Relaxed point defects in Zn4B6O13 (I-43m)

Each is one defect in a periodic cell, named by the atoms that it adds and removes. Nearby atoms may have rearranged, and its site needn't be the most stable one. Unless it was free, the lattice is the bulk crystal's, which may come from another functional.

One O vacancy (B24O51Zn16, charge +2), loosely relaxed in r2SCAN:
91
Lattice="-7.4626 -7.4626 0 -7.4626 0 -7.4626 0 -7.4626 -7.4626" pbc="T T T"
Zn -13.707 -13.704 -14.22
Zn -8.6 -8.598 -13.791
Zn -10.043 -12.333 -12.322
Zn -12.328 -10.047 -12.317
O -8.472 -8.469 -11.832
O -11.192 -11.202 -11.19
B -7.476 -9.343 -11.206
B -9.344 -7.472 -11.203
B -5.357 -7.772 -11.034
B -7.772 -5.359 -11.036
O -6.424 -8.471 -10.54
O -8.474 -6.421 -10.535
O -8.093 -10.131 -10.15
O -4.762 -6.847 -10.196
O -6.855 -4.759 -10.193
Zn -12.315 -12.31 -10.053
O -10.133 -8.092 -10.15
Zn -10.061 -10.059 -10.047
B -7.463 -11.188 -9.335
B -11.19 -7.46 -9.335
B -3.689 -7.47 -9.295
B -7.471 -3.688 -9.292
Zn -8.614 -13.772 -8.634
Zn -13.77 -8.614 -8.638
O -8.498 -11.82 -8.504
O -6.416 -10.556 -8.503
Zn -6.325 -8.614 -8.513
O -11.817 -8.497 -8.505
O -4.359 -8.5 -8.505
O -10.556 -6.415 -8.5
O -3.103 -6.41 -8.517
Zn -8.612 -6.331 -8.51
O -8.501 -4.366 -8.507
O -6.411 -3.1 -8.516
O -10.129 -10.128 -8.089
O -4.795 -4.796 -8.116
B -9.323 -11.186 -7.468
B -5.591 -11.173 -7.46
B -11.189 -9.324 -7.468
B -3.726 -9.331 -7.451
B -11.178 -5.589 -7.46
B -3.739 -5.597 -7.472
B -9.33 -3.725 -7.456
B -5.598 -3.74 -7.473
O -7.456 -7.462 -7.433
O -2.701 -4.763 -6.852
O -4.764 -2.702 -6.851
O -4.777 -10.15 -6.822
O -10.15 -4.776 -6.828
O -6.41 -11.829 -6.395
O -8.511 -10.572 -6.398
O -10.573 -8.509 -6.401
O -3.089 -8.498 -6.424
O -11.831 -6.411 -6.394
O -4.349 -6.408 -6.412
O -6.408 -4.35 -6.414
O -8.501 -3.088 -6.424
Zn -8.609 -8.608 -6.321
Zn -6.313 -6.314 -6.309
B -7.46 -11.186 -5.6
B -11.187 -7.462 -5.6
B -3.728 -7.465 -5.596
B -7.466 -3.728 -5.599
Zn -2.693 -4.873 -4.933
Zn -4.873 -2.694 -4.931
O -6.839 -10.183 -4.756
O -4.771 -8.094 -4.779
O -10.181 -6.84 -4.76
O -2.679 -6.818 -4.767
O -0.63 -4.85 -4.797
O -8.092 -4.77 -4.78
O -6.82 -2.679 -4.769
O -4.849 -0.633 -4.796
O -8.514 -8.513 -4.369
O -6.411 -6.41 -4.358
B -7.469 -9.323 -3.734
B -9.323 -7.466 -3.735
B -5.595 -7.46 -3.737
B -7.462 -5.594 -3.737
O -3.726 -3.729 -3.734
O -6.419 -8.511 -3.116
O -8.511 -6.42 -3.112
O -4.771 -6.828 -2.688
O -6.831 -4.769 -2.688
O -0.639 -2.683 -2.678
O -2.682 -0.637 -2.678
Zn -4.877 -4.875 -2.603
Zn -2.599 -2.596 -2.585
O -4.809 -4.806 -0.621
O -2.695 -2.693 -0.631
O -7.47 -7.474 -0.045

One Zn vacancy (B24O52Zn15, charge -2), loosely relaxed in r2SCAN:
91
Lattice="-7.4626 -7.4626 0 -7.4626 0 -7.4626 0 -7.4626 -7.4626" pbc="T T T"
Zn -8.562 -8.561 -13.779
Zn -10.089 -12.356 -12.354
Zn -12.35 -10.092 -12.35
O -8.524 -8.523 -11.823
O -6.398 -6.396 -11.794
O -11.185 -11.194 -11.193
B -7.464 -9.326 -11.195
B -9.325 -7.463 -11.194
B -5.621 -7.422 -11.229
B -7.423 -5.621 -11.228
O -6.428 -8.509 -10.565
O -8.508 -6.428 -10.561
Zn -12.351 -12.351 -10.091
Zn -10.058 -10.057 -10.057
O -8.099 -10.149 -10.148
O -10.15 -8.099 -10.148
O -4.771 -6.833 -10.133
O -6.834 -4.771 -10.132
B -7.463 -11.196 -9.325
B -11.196 -7.462 -9.326
B -3.726 -7.454 -9.327
B -7.455 -3.726 -9.328
Zn -8.562 -13.778 -8.562
Zn -13.778 -8.561 -8.563
Zn -6.312 -8.61 -8.61
Zn -8.609 -6.316 -8.607
O -8.523 -11.822 -8.522
O -6.428 -10.565 -8.507
O -11.82 -8.524 -8.523
O -4.354 -8.503 -8.501
O -10.563 -6.428 -8.506
O -3.093 -6.409 -8.508
O -8.501 -4.358 -8.501
O -6.408 -3.095 -8.509
O -10.15 -10.148 -8.1
O -4.78 -4.778 -8.106
B -9.327 -11.194 -7.462
B -11.195 -9.326 -7.46
B -3.726 -9.329 -7.452
O -7.458 -7.464 -7.464
B -3.733 -5.597 -7.473
B -9.328 -3.725 -7.454
B -5.598 -3.73 -7.472
B -5.62 -11.231 -7.423
B -11.23 -5.62 -7.423
O -4.773 -10.134 -6.832
O -10.133 -4.771 -6.836
O -2.699 -4.771 -6.83
O -4.771 -2.699 -6.825
O -6.397 -11.794 -6.395
O -8.508 -10.561 -6.429
O -10.563 -8.506 -6.427
O -3.093 -8.509 -6.408
O -11.794 -6.395 -6.395
O -4.366 -6.425 -6.424
O -6.425 -4.367 -6.424
O -8.509 -3.093 -6.408
Zn -8.609 -8.607 -6.315
Zn -6.323 -6.324 -6.322
B -7.424 -11.228 -5.62
B -3.732 -7.474 -5.597
B -11.232 -7.423 -5.619
B -7.473 -3.731 -5.597
Zn -2.55 -4.871 -4.871
Zn -4.867 -2.555 -4.866
O -6.833 -10.133 -4.771
O -4.779 -8.107 -4.777
O -10.134 -6.838 -4.771
O -2.699 -6.83 -4.77
O -8.104 -4.78 -4.778
O -0.626 -4.754 -4.754
O -6.827 -2.699 -4.769
O -4.754 -0.63 -4.751
O -8.502 -8.501 -4.358
O -6.425 -6.425 -4.366
B -7.455 -9.328 -3.727
B -9.328 -7.455 -3.724
B -5.597 -7.473 -3.73
B -7.473 -5.598 -3.729
O -3.729 -3.738 -3.737
O -6.409 -8.51 -3.096
O -8.509 -6.409 -3.092
O -4.77 -6.825 -2.699
O -6.826 -4.77 -2.699
O -0.633 -2.683 -2.683
O -2.684 -0.634 -2.682
Zn -4.867 -4.867 -2.553
Zn -2.591 -2.592 -2.591
O -4.753 -4.753 -0.63
O -2.683 -2.683 -0.633
O -0.172 -0.17 -0.171

One B vacancy (B23O52Zn16, charge -3), loosely relaxed in r2SCAN:
91
Lattice="-7.4626 -7.4626 0 -7.4626 0 -7.4626 0 -7.4626 -7.4626" pbc="T T T"
Zn -13.643 -13.497 -14.122
Zn -8.512 -8.56 -13.819
Zn -12.479 -10.394 -12.638
Zn -10.096 -12.371 -12.369
O -8.51 -8.474 -11.875
O -6.477 -6.426 -11.84
O -11.238 -11.225 -11.251
B -7.498 -9.311 -11.206
B -9.327 -7.464 -11.196
B -5.676 -7.464 -11.194
B -7.499 -5.616 -11.186
O -6.478 -8.503 -10.548
O -8.509 -6.454 -10.516
O -8.22 -10.208 -10.296
O -10.146 -8.135 -10.183
O -4.782 -6.781 -10.204
Zn -12.377 -12.318 -10.099
Zn -10.145 -10.074 -10.095
O -6.855 -4.768 -10.119
B -7.47 -11.183 -9.469
B -3.734 -7.39 -9.381
B -11.161 -7.468 -9.349
B -7.489 -3.715 -9.302
O -6.358 -10.61 -8.907
Zn -8.567 -13.756 -8.645
Zn -13.734 -8.558 -8.602
O -4.298 -8.393 -8.568
Zn -8.512 -6.365 -8.573
O -3.078 -6.328 -8.572
O -8.478 -11.815 -8.52
O -11.795 -8.54 -8.5
O -8.529 -4.372 -8.497
O -6.428 -3.08 -8.485
O -10.437 -6.563 -8.448
Zn -6.185 -8.889 -8.267
O -10.128 -10.162 -8.101
O -4.769 -4.751 -8.117
B -9.275 -11.196 -7.464
B -3.733 -9.192 -7.45
B -11.195 -5.739 -7.475
B -3.709 -5.57 -7.485
B -9.385 -3.733 -7.465
B -5.599 -3.732 -7.465
B -11.169 -9.358 -7.444
O -7.418 -7.514 -7.417
O -4.847 -9.756 -6.883
O -10.185 -4.789 -6.85
O -2.668 -4.768 -6.827
O -4.768 -2.714 -6.812
O -2.972 -8.365 -6.482
O -8.476 -10.579 -6.409
O -10.54 -8.601 -6.356
O -11.76 -6.537 -6.357
O -4.335 -6.387 -6.428
O -6.428 -4.382 -6.444
O -8.531 -3.091 -6.434
Zn -8.566 -8.639 -6.285
Zn -6.274 -6.367 -6.326
O -6.354 -11.786 -6.022
B -3.699 -7.46 -5.583
B -7.491 -3.75 -5.629
B -7.466 -11.211 -5.462
B -11.196 -7.54 -5.544
O -8.116 -4.839 -4.87
O -4.719 -8.114 -4.77
O -10.139 -6.865 -4.772
Zn -2.682 -4.856 -4.834
O -6.857 -2.698 -4.81
Zn -4.917 -2.609 -4.831
O -6.896 -10.094 -4.663
O -2.686 -6.794 -4.746
O -4.783 -0.685 -4.722
O -0.758 -4.718 -4.633
O -6.413 -6.468 -4.405
O -8.521 -8.503 -4.334
B -7.465 -5.646 -3.804
B -7.465 -9.28 -3.663
B -9.33 -7.464 -3.732
B -5.518 -7.463 -3.732
O -3.773 -3.698 -3.682
O -6.415 -8.458 -3.06
O -8.519 -6.425 -3.132
O -6.891 -4.833 -2.804
O -4.719 -6.813 -2.694
O -2.678 -0.6 -2.693
Zn -2.631 -2.556 -2.561
O -0.653 -2.625 -2.596
Zn -5.01 -4.525 -2.293
O -4.844 -5.175 -0.586
O -2.72 -2.675 -0.618
O -7.412 -7.409 -0.045

One B vacancy (B23O52Zn16, charge -2, atomic moments summing to 0.9 μB), loosely relaxed in r2SCAN:
91
Lattice="-7.4626 -7.4626 0 -7.4626 0 -7.4626 0 -7.4626 -7.4626" pbc="T T T"
Zn -13.672 -13.562 -14.057
Zn -8.529 -8.573 -13.81
Zn -12.416 -10.234 -12.529
Zn -10.1 -12.365 -12.363
O -8.508 -8.481 -11.863
O -6.465 -6.423 -11.854
O -11.226 -11.212 -11.231
B -7.492 -9.315 -11.205
B -9.325 -7.462 -11.196
B -5.653 -7.463 -11.196
B -7.49 -5.612 -11.188
O -6.47 -8.499 -10.54
O -8.508 -6.444 -10.529
O -8.188 -10.202 -10.263
O -10.141 -8.127 -10.175
O -4.778 -6.779 -10.206
Zn -12.376 -12.31 -10.085
Zn -10.12 -10.07 -10.079
O -6.86 -4.769 -10.123
B -7.462 -11.204 -9.453
B -3.733 -7.394 -9.378
B -11.161 -7.474 -9.341
B -7.498 -3.717 -9.301
O -6.338 -10.607 -8.879
Zn -8.574 -13.773 -8.64
Zn -13.742 -8.575 -8.588
O -4.315 -8.401 -8.565
Zn -8.527 -6.355 -8.581
O -3.08 -6.336 -8.564
O -8.452 -11.824 -8.51
O -11.794 -8.542 -8.505
O -10.456 -6.546 -8.451
O -8.547 -4.37 -8.498
O -6.435 -3.088 -8.486
Zn -6.214 -8.834 -8.345
O -10.117 -10.16 -8.096
O -4.77 -4.754 -8.11
B -9.267 -11.195 -7.466
B -3.752 -9.206 -7.458
B -11.211 -5.728 -7.471
B -3.707 -5.569 -7.482
B -9.403 -3.734 -7.463
B -5.603 -3.733 -7.464
B -11.17 -9.36 -7.445
O -7.424 -7.51 -7.435
O -4.886 -9.747 -6.854
O -10.217 -4.782 -6.846
O -2.656 -4.766 -6.831
O -4.77 -2.712 -6.816
O -2.998 -8.386 -6.477
O -8.449 -10.564 -6.424
O -10.543 -8.593 -6.362
O -11.774 -6.53 -6.361
O -4.334 -6.386 -6.422
O -6.435 -4.378 -6.44
O -8.548 -3.096 -6.431
Zn -8.575 -8.616 -6.29
Zn -6.283 -6.354 -6.341
O -6.334 -11.78 -6.058
B -3.697 -7.452 -5.588
B -7.498 -3.749 -5.628
B -7.46 -11.181 -5.482
B -11.195 -7.536 -5.548
O -8.12 -4.834 -4.859
O -4.718 -8.114 -4.763
O -10.142 -6.861 -4.773
O -2.679 -6.797 -4.754
Zn -2.655 -4.855 -4.848
O -6.861 -2.696 -4.807
Zn -4.914 -2.619 -4.84
O -6.872 -10.101 -4.666
O -0.718 -4.725 -4.672
O -4.777 -0.687 -4.721
O -6.415 -6.469 -4.408
O -8.515 -8.504 -4.338
B -7.468 -5.644 -3.802
B -7.467 -9.284 -3.665
B -9.329 -7.464 -3.733
B -5.537 -7.463 -3.732
O -3.762 -3.716 -3.696
O -6.415 -8.459 -3.058
O -8.515 -6.424 -3.128
O -6.875 -4.826 -2.801
O -4.72 -6.811 -2.701
O -2.678 -0.604 -2.69
Zn -2.636 -2.563 -2.564
O -0.656 -2.631 -2.606
Zn -4.959 -4.679 -2.389
O -4.881 -5.186 -0.609
O -2.757 -2.688 -0.618
O -7.423 -7.422 -0.034

One interstitial O atom (B24O53Zn16, charge -2), loosely relaxed in r2SCAN:
93
Lattice="-7.4626 -7.4626 0 -7.4626 0 -7.4626 0 -7.4626 -7.4626" pbc="T T T"
Zn -14.015 -13.837 -13.839
Zn -8.55 -8.374 -13.842
Zn -12.326 -10.064 -12.356
Zn -10.058 -12.333 -12.336
O -8.552 -8.537 -11.815
O -6.391 -6.378 -11.81
O -11.201 -11.183 -11.183
B -7.479 -9.32 -11.203
B -9.345 -7.495 -11.166
B -5.609 -7.451 -11.201
B -7.435 -5.583 -11.165
O -6.448 -8.482 -10.56
O -8.502 -6.428 -10.576
O -8.085 -10.153 -10.152
O -4.776 -6.838 -10.154
Zn -12.327 -12.354 -10.064
Zn -10.033 -10.059 -10.061
O -10.092 -8.103 -10.063
O -6.82 -4.839 -10.064
B -7.478 -11.203 -9.319
B -11.177 -7.458 -9.316
B -3.727 -7.449 -9.32
B -7.47 -3.756 -9.317
Zn -13.63 -8.761 -8.762
Zn -6.323 -8.602 -8.603
Zn -8.611 -6.315 -8.613
O -8.552 -11.814 -8.538
O -6.448 -10.558 -8.482
O -11.769 -8.507 -8.509
O -4.369 -8.48 -8.482
O -10.572 -6.399 -8.491
O -3.113 -6.376 -8.54
O -8.531 -4.356 -8.49
O -6.422 -3.159 -8.511
Zn -8.547 -13.843 -8.377
O -10.095 -10.062 -8.104
O -4.865 -4.832 -8.108
O -14.658 -7.729 -7.728
B -9.346 -11.164 -7.498
B -5.608 -11.201 -7.452
B -11.178 -9.313 -7.458
B -3.728 -9.319 -7.451
O -7.466 -7.454 -7.454
B -3.764 -5.582 -7.5
B -5.616 -3.751 -7.461
B -11.239 -5.589 -7.444
B -9.339 -3.691 -7.441
O -2.859 -4.607 -6.907
O -4.767 -2.701 -6.858
O -4.777 -10.153 -6.839
O -10.184 -4.746 -6.817
O -6.391 -11.808 -6.378
O -8.504 -10.578 -6.427
O -10.572 -8.489 -6.399
O -3.116 -8.538 -6.378
O -11.871 -6.403 -6.404
O -4.341 -6.422 -6.424
O -1.083 -6.383 -6.385
O -6.439 -4.353 -6.398
O -8.526 -3.051 -6.406
Zn -8.611 -8.612 -6.316
Zn -6.309 -6.313 -6.313
B -7.435 -11.164 -5.582
B -3.763 -7.497 -5.581
B -11.239 -7.441 -5.59
B -7.49 -3.69 -5.592
Zn -2.249 -5.212 -5.204
Zn -4.834 -2.635 -4.88
O -6.819 -10.063 -4.839
O -4.866 -8.109 -4.835
O -6.824 -2.668 -4.773
O -4.798 -0.645 -4.772
O -10.184 -6.815 -4.747
O -8.112 -4.745 -4.746
O -2.858 -6.903 -4.609
O -0.564 -4.61 -4.609
O -8.53 -8.49 -4.358
O -6.439 -6.398 -4.354
B -7.47 -9.317 -3.756
B -5.614 -7.46 -3.753
B -9.339 -7.442 -3.693
B -7.488 -5.59 -3.691
O -3.726 -3.734 -3.737
O -6.422 -8.51 -3.162
O -8.525 -6.406 -3.055
O -4.767 -6.856 -2.701
O -6.822 -4.772 -2.669
O -0.605 -2.699 -2.699
O -2.694 -0.642 -2.669
Zn -4.832 -4.879 -2.637
Zn -2.584 -2.634 -2.634
O -4.798 -4.77 -0.647
O -2.694 -2.668 -0.642

One interstitial O atom (B24O53Zn16, charge -1, atomic moments summing to 0.9 μB), loosely relaxed in r2SCAN:
93
Lattice="-7.4626 -7.4626 0 -7.4626 0 -7.4626 0 -7.4626 -7.4626" pbc="T T T"
Zn -13.89 -13.833 -13.834
Zn -8.554 -8.499 -13.838
Zn -10.066 -12.325 -12.327
Zn -12.335 -10.056 -12.339
O -8.536 -8.522 -11.825
O -6.407 -6.393 -11.821
O -11.202 -11.182 -11.182
B -7.482 -9.319 -11.198
B -9.334 -7.47 -11.192
B -5.61 -7.448 -11.197
B -7.46 -5.594 -11.19
O -6.441 -8.489 -10.562
O -8.504 -6.427 -10.565
Zn -12.336 -12.338 -10.056
Zn -10.049 -10.05 -10.051
O -8.097 -10.143 -10.145
O -10.127 -8.089 -10.119
O -4.786 -6.826 -10.147
O -6.835 -4.804 -10.119
B -7.482 -11.196 -9.321
B -11.178 -7.453 -9.325
B -3.736 -7.446 -9.321
B -7.474 -3.753 -9.324
Zn -13.642 -8.748 -8.749
Zn -6.32 -8.605 -8.606
Zn -8.605 -6.321 -8.604
Zn -8.554 -13.837 -8.501
O -8.536 -11.823 -8.524
O -6.441 -10.561 -8.49
O -11.772 -8.508 -8.509
O -4.366 -8.489 -8.49
O -10.564 -6.4 -8.501
O -3.106 -6.393 -8.525
O -8.529 -4.364 -8.501
O -6.421 -3.155 -8.51
O -10.127 -10.119 -8.09
O -4.809 -4.8 -8.095
O -14.684 -7.693 -7.689
B -9.334 -11.191 -7.471
B -11.178 -9.324 -7.454
O -7.462 -7.461 -7.461
B -11.219 -5.588 -7.452
B -3.739 -5.595 -7.472
B -5.605 -3.752 -7.456
B -9.341 -3.711 -7.45
B -5.609 -11.195 -7.449
B -3.735 -9.32 -7.447
O -4.786 -10.146 -6.827
O -10.17 -4.76 -6.816
O -2.772 -4.695 -6.835
O -4.774 -2.693 -6.843
O -0.998 -6.474 -6.48
O -6.406 -11.819 -6.394
O -8.503 -10.563 -6.428
O -10.564 -8.5 -6.401
O -3.106 -8.524 -6.393
O -11.847 -6.412 -6.413
O -4.36 -6.426 -6.426
O -6.428 -4.361 -6.4
O -8.516 -3.076 -6.415
Zn -8.605 -8.603 -6.322
Zn -6.32 -6.32 -6.32
B -7.46 -11.189 -5.595
B -11.219 -7.451 -5.588
B -3.739 -7.472 -5.595
B -7.48 -3.71 -5.59
Zn -2.565 -4.9 -4.901
Zn -4.865 -2.602 -4.876
O -6.834 -10.118 -4.805
O -4.809 -8.094 -4.801
O -10.17 -6.815 -4.761
O -8.113 -4.76 -4.761
O -6.828 -2.679 -4.768
O -4.788 -0.64 -4.767
O -2.773 -6.834 -4.696
O -0.631 -4.692 -4.693
O -8.529 -8.499 -4.365
O -6.428 -6.399 -4.361
B -7.474 -9.324 -3.754
B -5.605 -7.455 -3.752
B -9.341 -7.449 -3.712
B -7.48 -5.588 -3.71
O -3.722 -3.734 -3.735
O -6.422 -8.509 -3.156
O -8.515 -6.415 -3.076
O -4.774 -6.842 -2.694
O -6.827 -4.767 -2.68
O -0.618 -2.691 -2.692
O -2.699 -0.634 -2.678
Zn -4.865 -4.875 -2.602
Zn -2.585 -2.596 -2.597
O -4.788 -4.766 -0.641
O -2.698 -2.677 -0.635

One interstitial Zn atom (B24O52Zn17, charge +2), loosely relaxed in r2SCAN:
93
Lattice="-7.4626 -7.4626 0 -7.4626 0 -7.4626 0 -7.4626 -7.4626" pbc="T T T"
Zn -13.598 -13.773 -13.761
Zn -8.616 -8.789 -13.765
Zn -10.046 -12.345 -12.334
Zn -12.319 -10.072 -12.319
O -8.499 -8.497 -11.827
O -6.429 -6.43 -11.822
O -11.177 -11.207 -11.195
B -7.455 -9.344 -11.187
B -9.305 -7.481 -11.153
B -5.583 -7.476 -11.185
B -7.446 -5.624 -11.151
O -6.407 -8.523 -10.568
O -8.499 -6.43 -10.538
O -10.165 -8.101 -10.172
O -6.823 -4.763 -10.173
Zn -12.319 -12.331 -10.059
O -8.095 -10.156 -10.143
Zn -10.057 -10.069 -10.055
O -4.771 -6.83 -10.145
B -7.453 -11.2 -9.333
B -11.193 -7.459 -9.328
B -3.73 -7.476 -9.333
B -7.47 -3.739 -9.328
Zn -8.612 -13.78 -8.775
Zn -13.758 -8.633 -8.619
Zn -6.312 -8.616 -8.609
Zn -8.588 -6.343 -8.566
O -8.498 -11.839 -8.486
O -6.407 -10.579 -8.512
O -11.82 -8.504 -8.49
O -4.35 -8.523 -8.511
O -10.54 -6.42 -8.534
O -3.089 -6.432 -8.487
O -8.51 -4.391 -8.533
O -6.427 -3.109 -8.49
O -10.165 -10.184 -8.092
O -4.744 -4.763 -8.095
B -9.303 -11.163 -7.472
B -5.584 -11.197 -7.464
B -3.733 -9.343 -7.462
O -7.442 -7.481 -7.475
B -11.156 -5.608 -7.481
B -3.767 -5.625 -7.474
B -9.32 -3.774 -7.479
B -11.192 -9.341 -7.447
B -5.588 -3.738 -7.448
O -0.123 -7.336 -7.319
O -4.774 -10.156 -6.818
O -10.127 -4.804 -6.838
O -2.641 -4.827 -6.784
O -4.776 -2.692 -6.813
O -6.431 -11.833 -6.418
O -8.5 -10.549 -6.418
O -10.539 -8.546 -6.408
O -3.09 -8.497 -6.42
O -11.748 -6.449 -6.436
O -4.376 -6.428 -6.417
O -6.383 -4.386 -6.406
O -8.48 -3.172 -6.44
Zn -8.585 -8.577 -6.333
Zn -6.349 -6.341 -6.33
Zn -1.274 -6.186 -6.179
B -7.447 -11.163 -5.611
B -11.154 -7.493 -5.596
B -3.767 -7.484 -5.612
B -7.44 -3.774 -5.598
Zn -4.91 -2.559 -4.861
O -6.82 -10.186 -4.751
O -4.744 -8.107 -4.75
O -10.126 -6.848 -4.792
O -2.64 -6.793 -4.817
O -8.079 -4.804 -4.792
O -0.673 -4.826 -4.814
O -6.848 -2.699 -4.783
O -4.768 -0.621 -4.782
Zn -2.74 -4.724 -4.722
O -8.508 -8.545 -4.379
O -6.383 -6.42 -4.374
B -9.32 -7.492 -3.764
B -7.438 -5.609 -3.762
B -7.469 -9.341 -3.728
B -5.588 -7.461 -3.725
O -3.81 -3.649 -3.64
O -8.478 -6.452 -3.164
O -6.428 -8.503 -3.097
O -4.777 -6.826 -2.679
O -6.843 -4.795 -2.688
O -0.635 -2.69 -2.677
O -2.669 -0.619 -2.685
Zn -4.905 -4.873 -2.547
Zn -2.588 -2.558 -2.541
O -4.769 -4.793 -0.611
O -2.671 -2.696 -0.603

One interstitial Zn atom (B24O52Zn17, charge +1, atomic moments summing to 0.7 μB), loosely relaxed in r2SCAN:
93
Lattice="-7.4626 -7.4626 0 -7.4626 0 -7.4626 0 -7.4626 -7.4626" pbc="T T T"
Zn -13.692 -13.844 -13.837
Zn -8.542 -8.695 -13.841
Zn -10.052 -12.339 -12.326
Zn -12.326 -10.066 -12.321
O -8.52 -8.513 -11.833
O -6.414 -6.407 -11.829
O -11.185 -11.198 -11.188
B -7.471 -9.333 -11.191
B -9.31 -7.484 -11.164
B -5.595 -7.459 -11.189
B -7.445 -5.619 -11.163
O -6.422 -8.508 -10.569
O -8.494 -6.436 -10.546
O -10.152 -8.096 -10.162
O -6.828 -4.777 -10.164
Zn -12.324 -12.332 -10.054
O -8.096 -10.149 -10.137
O -4.779 -6.829 -10.14
Zn -10.055 -10.063 -10.049
B -7.47 -11.202 -9.322
B -11.184 -7.463 -9.325
B -3.729 -7.458 -9.323
B -7.466 -3.748 -9.325
Zn -8.543 -13.847 -8.681
Zn -13.701 -8.689 -8.677
Zn -6.311 -8.616 -8.61
Zn -8.592 -6.338 -8.575
O -8.519 -11.843 -8.501
O -6.422 -10.578 -8.496
O -11.786 -8.521 -8.509
O -4.35 -8.507 -8.495
O -10.547 -6.417 -8.518
O -3.086 -6.409 -8.503
O -8.513 -4.383 -8.517
O -6.409 -3.142 -8.51
O -10.152 -10.174 -8.085
O -4.754 -4.775 -8.089
O -14.793 -7.588 -7.579
B -9.31 -11.176 -7.472
B -11.184 -9.337 -7.45
O -7.446 -7.478 -7.466
B -11.174 -5.604 -7.463
B -3.754 -5.619 -7.474
B -9.324 -3.756 -7.461
B -5.592 -3.746 -7.452
B -5.594 -11.2 -7.448
B -3.729 -9.334 -7.445
O -4.779 -10.151 -6.817
O -10.136 -4.793 -6.826
O -2.68 -4.787 -6.768
O -4.771 -2.697 -6.822
O -6.414 -11.839 -6.396
O -8.494 -10.559 -6.424
O -10.547 -8.53 -6.404
O -3.086 -8.515 -6.396
O -11.787 -6.433 -6.42
O -4.365 -6.434 -6.422
O -6.398 -4.378 -6.403
O -8.495 -3.136 -6.423
Zn -8.592 -8.59 -6.328
Zn -6.337 -6.334 -6.324
Zn -1.283 -6.181 -6.173
B -7.446 -11.175 -5.606
B -11.174 -7.475 -5.592
B -3.754 -7.486 -5.606
B -7.457 -3.755 -5.593
Zn -4.913 -2.556 -4.871
O -6.828 -10.177 -4.764
O -4.754 -8.101 -4.763
O -10.136 -6.839 -4.781
O -2.68 -6.778 -4.776
O -8.09 -4.794 -4.781
O -0.687 -4.789 -4.777
O -6.847 -2.696 -4.772
O -4.771 -0.621 -4.771
Zn -2.741 -4.722 -4.717
O -8.513 -8.53 -4.371
O -6.398 -6.416 -4.366
B -7.466 -9.338 -3.735
B -9.324 -7.474 -3.743
B -5.592 -7.464 -3.733
B -7.456 -5.605 -3.742
O -3.816 -3.642 -3.633
O -6.409 -8.522 -3.13
O -8.494 -6.436 -3.123
O -4.771 -6.833 -2.685
O -6.845 -4.784 -2.684
O -0.628 -2.696 -2.684
O -2.681 -0.618 -2.681
Zn -4.909 -4.88 -2.544
Zn -2.581 -2.554 -2.538
O -4.771 -4.783 -0.609
O -2.682 -2.694 -0.603

One interstitial B atom (B25O52Zn16, charge +3), loosely relaxed in r2SCAN:
93
Lattice="-7.4626 -7.4626 0 -7.4626 0 -7.4626 0 -7.4626 -7.4626" pbc="T T T"
Zn -13.758 -13.744 -14.007
Zn -8.643 -8.63 -14.008
Zn -10.056 -12.335 -12.366
Zn -12.352 -10.04 -12.368
O -8.391 -8.381 -11.868
O -6.551 -6.533 -11.867
O -11.2 -11.184 -11.254
B -7.471 -9.557 -11.217
B -9.564 -7.451 -11.215
B -7.471 -7.459 -11.217
B -5.375 -7.459 -11.216
B -7.474 -5.362 -11.216
O -6.55 -8.381 -10.565
O -8.395 -6.537 -10.562
O -8.143 -10.19 -10.197
O -10.203 -8.124 -10.198
O -4.741 -6.782 -10.2
O -6.799 -4.727 -10.198
Zn -12.274 -12.253 -10.048
Zn -10.135 -10.112 -10.043
B -7.478 -11.241 -9.332
B -11.254 -7.464 -9.332
B -3.693 -7.449 -9.332
B -7.465 -3.678 -9.331
Zn -13.792 -8.602 -8.658
Zn -8.6 -13.79 -8.649
O -8.521 -11.836 -8.521
O -6.439 -10.559 -8.545
O -11.843 -8.51 -8.52
O -4.37 -8.491 -8.545
O -10.575 -6.424 -8.543
O -3.092 -6.41 -8.523
O -8.507 -4.354 -8.542
O -6.419 -3.088 -8.522
Zn -6.296 -8.632 -8.425
Zn -8.65 -6.277 -8.416
O -10.16 -10.146 -8.121
O -4.781 -4.769 -8.129
B -9.338 -11.189 -7.488
B -5.607 -11.19 -7.487
B -11.202 -9.326 -7.483
B -3.74 -9.32 -7.485
O -7.468 -7.457 -7.457
B -11.206 -5.592 -7.486
B -3.74 -5.591 -7.491
B -9.337 -3.725 -7.483
B -5.6 -3.728 -7.486
O -4.805 -10.125 -6.872
O -10.143 -4.788 -6.869
O -2.699 -4.769 -6.855
O -4.781 -2.686 -6.846
O -8.519 -10.545 -6.455
O -10.556 -8.507 -6.451
O -4.38 -6.407 -6.452
O -6.419 -4.37 -6.451
O -6.439 -11.815 -6.426
O -3.108 -8.491 -6.427
O -11.83 -6.423 -6.426
O -8.503 -3.095 -6.427
Zn -8.604 -8.599 -6.32
Zn -6.324 -6.319 -6.321
B -7.481 -11.138 -5.639
B -11.154 -7.466 -5.64
B -3.788 -7.449 -5.641
B -7.464 -3.779 -5.641
Zn -2.674 -4.79 -4.932
Zn -4.808 -2.659 -4.926
O -6.842 -10.135 -4.806
O -4.791 -8.085 -4.806
O -10.149 -6.831 -4.808
O -2.74 -6.783 -4.772
O -8.097 -4.782 -4.806
O -0.682 -4.726 -4.772
O -6.799 -2.73 -4.774
O -4.74 -0.669 -4.772
O -8.52 -8.503 -4.381
O -6.424 -6.409 -4.379
B -7.473 -9.311 -3.756
B -9.325 -7.456 -3.754
B -5.618 -7.457 -3.755
B -7.472 -5.606 -3.753
O -3.733 -3.723 -3.715
O -6.425 -8.505 -3.133
O -8.519 -6.411 -3.125
O -4.794 -6.828 -2.704
O -6.842 -4.782 -2.703
O -0.633 -2.671 -2.701
O -2.684 -0.619 -2.699
Zn -4.887 -4.872 -2.611
Zn -2.588 -2.574 -2.604
O -4.801 -4.785 -0.643
O -2.68 -2.664 -0.637
O -7.458 -7.464 -0.051
